Relaxed surfaces of Sc2ZnN (P63/mmc)

Miller indices refer to the conventional cell with roughly a = 3.2 Å, c = 13.8 Å. A slab's termination, or an adsorbate's site, needn't be the most stable one. Unless it was free, the lattice is the bulk crystal's, which may come from another functional.

A (1 0 -1 10) slab (18 N, 36 Sc and 18 Zn atoms), relaxed in r2SCAN with the first 26 atoms held:
72
Lattice="3.2097 0 0 0 31.1841 0 0 0 26.3606" pbc="T T F"
Sc 0 25.563 11.23
Sc 1.605 30.822 11.351
Sc 0 9.145 11.65
Zn 1.605 3.979 11.71
N 0 11.362 11.92
N 1.605 26.954 11.92
Zn 1.605 18.745 12.13
Sc 0 13.579 12.191
Sc 1.605 23.086 12.49
Sc 0 28.345 12.611
Sc 1.605 6.668 12.91
Zn 0 1.501 12.97
N 1.605 8.884 13.18
N 0 24.476 13.18
Zn 0 16.267 13.39
Sc 1.605 11.101 13.451
Sc 0 20.608 13.75
Sc 1.605 25.867 13.871
Sc 0 4.19 14.169
Zn 1.605 30.207 14.23
N 0 6.406 14.44
N 1.605 21.998 14.44
Sc 0 8.623 14.711
Zn 1.605 13.789 14.65
Sc 1.605 18.13 15.009
Sc 0 23.389 15.131
Sc 1.605 1.846 7.54
N 0 3.218 8.132
Sc 1.605 16.954 8.071
Sc 1.605 20.953 8.133
N 1.605 18.976 8.436
Zn 0 25.84 8.568
Sc 0 30.562 8.724
Sc 1.605 4.535 8.757
Zn 0 9.723 8.906
Sc 0 14.295 9.146
N 1.605 0.737 9.388
N 0 16.507 9.411
Zn 1.605 23.815 9.477
Zn 1.605 7.644 9.642
Sc 0 18.856 9.822
Sc 1.605 28.017 9.999
Sc 0 2.153 10.106
Sc 1.605 11.652 10.431
Zn 0 21.855 10.371
N 1.605 13.868 10.57
N 0 29.421 10.633
Zn 0 5.938 10.691
Sc 1.605 16.134 10.978
Sc 1.605 1.634 15.382
Zn 0 11.83 15.67
N 0 19.532 15.728
N 1.605 3.901 15.791
Sc 1.605 6.117 15.929
Zn 0 27.098 15.99
Sc 0 15.615 16.254
Sc 1.605 20.936 16.361
Sc 0 30.097 16.538
Zn 1.605 10.124 16.719
N 0 1.262 16.95
Zn 1.605 25.137 16.884
N 1.605 17.031 16.972
Sc 0 3.473 17.215
Zn 0 8.045 17.455
Sc 1.605 13.233 17.603
Sc 0 18.39 17.636
Zn 0 23.112 17.792
N 1.605 29.977 17.925
N 0 14.55 18.229
Sc 1.605 28 18.228
Sc 1.605 0.814 18.289
Sc 1.605 15.922 18.821

A (1 0 -1 10) slab (18 N, 36 Sc and 18 Zn atoms), relaxed in r2SCAN with the first 40 atoms held:
72
Lattice="3.2097 0 0 0 31.1841 0 0 0 29.6596" pbc="T T F"
Zn 1.605 3.979 11.71
N 0 11.362 11.92
N 1.605 26.954 11.92
Zn 1.605 18.745 12.13
Sc 0 13.579 12.191
Sc 1.605 23.086 12.49
Sc 0 28.345 12.611
Sc 1.605 6.668 12.91
Zn 0 1.501 12.97
N 1.605 8.884 13.18
N 0 24.476 13.18
Zn 0 16.267 13.39
Sc 1.605 11.101 13.451
Sc 0 20.608 13.75
Sc 1.605 25.867 13.871
Sc 0 4.19 14.169
Zn 1.605 30.207 14.23
N 0 6.406 14.44
N 1.605 21.998 14.44
Sc 0 8.623 14.711
Zn 1.605 13.789 14.65
Sc 1.605 18.13 15.009
Sc 0 23.389 15.131
Sc 1.605 1.712 15.429
Zn 0 27.73 15.49
N 1.605 3.929 15.7
N 0 19.521 15.7
Zn 0 11.312 15.91
Sc 1.605 6.145 15.971
Sc 0 15.652 16.269
Sc 1.605 20.911 16.391
Sc 0 30.418 16.689
Zn 1.605 25.252 16.75
N 0 1.451 16.96
N 1.605 17.043 16.96
Sc 0 3.667 17.231
Zn 1.605 8.834 17.17
Sc 1.605 13.174 17.529
Sc 0 18.434 17.651
Sc 1.605 27.941 17.949
Sc 1.605 1.839 7.541
N 0 3.199 8.144
Sc 0 30.553 8.708
Sc 1.605 4.528 8.768
Sc 0 14.017 9.162
N 1.605 0.736 9.39
N 0 15.897 9.468
Zn 1.605 7.694 9.8
Sc 1.605 28.054 9.99
Sc 0 2.143 10.119
Sc 1.605 11.553 10.433
N 1.605 13.694 10.596
Sc 1.605 16.211 10.592
Zn 0 5.917 10.667
N 0 29.432 10.655
Sc 0 25.575 11.254
Sc 1.605 30.811 11.334
Sc 0 9.124 11.711
Zn 0 22.683 18.029
N 0 14.522 18.175
N 1.605 30.176 18.224
Sc 1.605 1.204 18.445
Zn 0 6.323 18.36
Sc 1.605 15.89 18.81
Zn 1.605 20.72 19.06
Sc 0 25.43 19.169
Zn 1.605 4.504 19.491
N 0 27.712 19.517
Sc 0 29.92 19.715
Zn 0 2.706 20.389
Sc 1.605 27.378 20.896
Zn 1.605 0.756 21.197
